Relaxed structures from a DFT study of an O vacancy in a stack of amorphous Al2O3 between Mo(110) electrodes

They can include metastable forms and reference structures, such as a clean host or a free molecule. Learned potentials proposed many of the starting structures, and made any amorphous part.

A periodic cell (Al66Mo80O98), relaxed in HSE06:
244
Lattice="10.3305 0 0 -0.961 10.8722 0 0.2817 -0.5914 27.2371" pbc="T T T"
Mo 5.822 7.62 0.003
Mo 3.216 8.19 0.039
Mo 8.319 9.534 0.031
Mo 1.258 0.712 0.067
Mo 8.946 1.395 0.092
Mo 3.638 2.788 0.107
Mo 8.737 4.183 0.053
Mo 6.1 4.95 0.129
Mo 0.824 6.124 0.096
Mo 8.547 6.845 0.096
Mo 5.459 10.529 0.074
Mo 7.035 8.63 2.141
Mo 7.781 0.492 2.2
Mo 5.107 1.172 2.207
Mo 2.497 1.81 2.171
Mo -0.132 2.501 2.212
Mo 7.528 3.159 2.217
Mo 4.894 3.88 2.183
Mo 2.273 4.526 2.207
Mo -0.337 5.162 2.198
Mo 7.308 5.926 2.217
Mo 4.639 6.592 2.222
Mo 2.008 7.215 2.187
Mo -0.627 7.911 2.216
Mo 4.379 9.326 2.162
Mo 1.771 9.958 2.169
Mo -0.849 10.637 2.217
Mo 3.933 0.13 4.401
Mo 1.308 0.765 4.437
Mo 8.976 1.464 4.431
Mo 6.338 2.16 4.409
Mo 3.686 2.83 4.434
Mo 1.06 3.476 4.386
Mo 8.742 4.189 4.428
Mo 6.094 4.869 4.426
Mo 3.456 5.533 4.409
Mo 0.82 6.218 4.409
Mo 8.494 6.915 4.379
Mo 5.839 7.609 4.414
Mo 3.206 8.286 4.425
Mo 0.594 8.934 4.419
Mo 8.248 9.635 4.439
Mo 5.612 10.311 4.406
Mo 5.161 1.112 6.63
Mo -0.123 2.497 6.639
Mo 7.578 3.195 6.641
Mo 2.273 4.562 6.646
Mo -0.355 5.176 6.559
Mo 7.282 5.877 6.609
Mo 4.676 6.616 6.609
Mo 2.02 7.239 6.646
Mo -0.6 7.924 6.624
Mo 7.037 8.64 6.62
Mo 4.401 9.296 6.637
Mo -0.856 10.651 6.62
Mo 7.793 0.476 6.664
Mo 2.506 1.822 6.663
Mo 4.922 3.841 6.681
Mo 1.775 9.947 6.67
Mo 8.558 6.862 8.602
Mo 3.39 5.442 8.724
Mo 5.79 7.558 8.714
Mo 3.91 0.108 8.801
Mo 9.175 1.463 8.764
Mo 3.746 2.773 8.792
Mo 0.962 3.624 8.844
Mo 8.81 4.223 8.827
Mo 6.002 4.93 8.848
Mo 3.224 8.141 8.816
Mo 0.544 8.987 8.754
Mo 1.378 0.714 8.887
Mo 6.276 2.105 8.909
Mo 0.685 6.288 8.931
Mo 8.266 9.618 8.931
Mo 5.659 10.405 8.89
O 7.206 3.709 9.942
O 9.808 3.045 10.246
O 2.712 4.036 10.189
O 1.324 7.669 10.385
O 4.413 7.766 10.696
O 4.004 -0.214 11.006
Al 7.849 0.541 11.02
O 1.202 0.997 10.975
Al 8.318 7.738 11.005
Al 4.986 1.417 11.137
Al 4.466 9.524 11.135
Al 9.489 10.43 11.108
O 5.559 5.004 11.157
Al 5.367 6.629 11.625
Al 6.941 3.992 11.705
O 3.455 1.977 11.885
O 7.985 2.209 11.877
Al 2.609 3.471 11.862
Al 2.554 0.356 11.957
O 6.965 7.288 12.043
O 8.545 4.731 12.124
Al 0.816 8.023 12.07
O 0.509 9.732 12.133
Al 9.584 3.222 12.15
O 9.101 -0.094 12.279
O 9.536 7.322 12.354
O 0.975 3.68 12.515
O 5.87 1.046 12.736
O 4.059 9.403 12.92
O 6.286 3.528 13.342
Al 8.989 5.904 13.347
O 4.912 6.931 13.336
O 3.278 4.172 13.366
O 1.849 7.623 13.522
Al 7.396 2.106 13.589
O 3.011 0.222 13.731
Al 4.811 0.125 13.788
Al 6.618 7.431 13.802
Al 3.602 7.999 13.837
O 9.049 2.907 13.972
Al 7.946 10.389 13.98
Al 1.609 4.346 14.168
Al 4.784 3.766 14.272
O 0.143 5.595 14.258
O 7.01 8.995 14.254
O 7.645 6.163 14.49
O 7.761 0.732 14.678
O 10.465 -0.284 14.906
Al 1.927 -0.107 15.092
Al 1.174 6.811 15.053
O 4.603 2.318 15.231
O 1.041 3.145 15.267
O 5.199 5.15 15.331
O 2.424 5.611 15.322
O 4.361 10.499 15.364
O 3.81 7.894 15.596
Al 9.597 3.313 15.656
O 1.704 9.387 15.932
Al 3.942 6.159 16.044
Al 6.938 -0.053 16.087
Al 6.842 5.431 16.11
O 7.945 3.919 16.191
O 2.1 1.176 16.27
Al 9.906 -0.016 16.604
Al 3.759 1.67 16.596
O 0.494 7.11 16.666
Al 3.504 9.485 16.653
O 7.462 9.957 16.699
O 9.776 1.762 16.881
O 6.685 7 16.914
Al 1.375 2.731 17.078
O 6.786 1.329 17.243
O 0.251 4.178 17.235
Al 7.056 3.057 17.529
Al 0.862 8.689 17.459
O 5.202 9.616 17.539
O 4.244 0.316 17.629
Al 6.714 8.572 17.613
O -0.247 10.067 17.611
O 3.122 2.906 17.739
O 6.062 4.475 17.679
O 3.979 6.183 17.756
Al 0.33 5.766 17.932
O 2.633 8.733 18.169
Al 5.79 0.441 18.54
Al 9.522 1.914 18.679
O 8.255 3.117 18.875
Al 5.239 5.486 18.905
O 9.34 5.885 19.045
O 1.665 6.228 19.043
Al 3.203 7.2 19.004
O 0.829 2.319 19.118
O 0.18 8.337 19.145
O 9.35 0.26 19.21
O 5.474 2.136 19.305
Al 3.893 2.918 19.332
O 7.26 8.576 19.31
Al -0.528 9.93 19.459
Al 8.297 4.709 19.688
O 4.895 7.135 19.773
Al 2.526 9.869 19.768
O 3.901 4.586 19.881
O 1.929 -0.1 20.043
O 6.806 0.241 20.026
O 6.621 5.143 20.099
Al 0.822 7.156 20.348
Al 7.363 10.136 20.369
Al 1.524 1.563 20.55
Al 6.377 7.659 20.643
O 2.29 8.271 20.619
O 3.178 2.108 20.76
Al 6.429 1.863 20.917
O 9.019 9.839 21.163
O 9.067 4.57 21.341
Al 4.632 10.077 21.322
O 8.056 2.015 21.461
Al 3.192 5.048 21.464
O 6.226 9.215 21.47
O 5.576 3.278 21.674
O 1.928 6.207 21.692
O -0.373 7.464 21.659
Al 6.13 4.97 21.925
O 7.233 6.618 21.9
O 0.515 2.016 21.993
Al 9.286 2.966 22.116
Al 8.93 6.157 22.124
O 5.369 0.835 22.171
O 4.584 5.851 22.176
Al 4.137 2.435 22.305
Al 2.617 7.764 22.397
O 3.9 8.967 22.541
O 2.89 3.759 22.631
Al -0.491 9.081 22.606
O 1.34 -0.276 23.475
O 1.21 8.321 23.544
Al 0.636 1.328 23.699
O 8.373 8.881 23.678
O 9.221 3.482 23.806
O 6.134 4.711 23.785
O 8.876 6.138 23.879
Al 4.771 5.976 23.982
O 5.857 7.399 24.049
Al 5.472 0.698 24.098
O 9.253 0.951 24.096
O 4.357 2.162 24.059
O 3.32 7.149 24.11
O 5.739 10.228 24.053
Al 7.597 7.331 24.213
Al 4.613 8.769 24.229
Al 2.342 3.948 24.337
Al 7.464 10.281 24.293
O 1.135 5.311 24.496
Al 1.489 9.822 24.744
O 6.691 1.954 24.76
O 1.442 2.49 24.755
O 3.297 10.244 24.75
Al 5.455 3.414 24.886
Al 9.704 4.876 24.906
Al 1.672 7.025 24.919
Al 8.433 2.361 25.005
O 3.882 4.67 24.951
O 7.762 7.434 26.004
O 4.95 8.437 26.065
O 7.523 10.142 26.051
Mo 4.163 -0.363 27.115
Mo 1.283 2.8 27.093
Mo 3.771 4.984 27.145
Mo 6.571 1.675 27.207
Mo 0.877 8.391 27.198
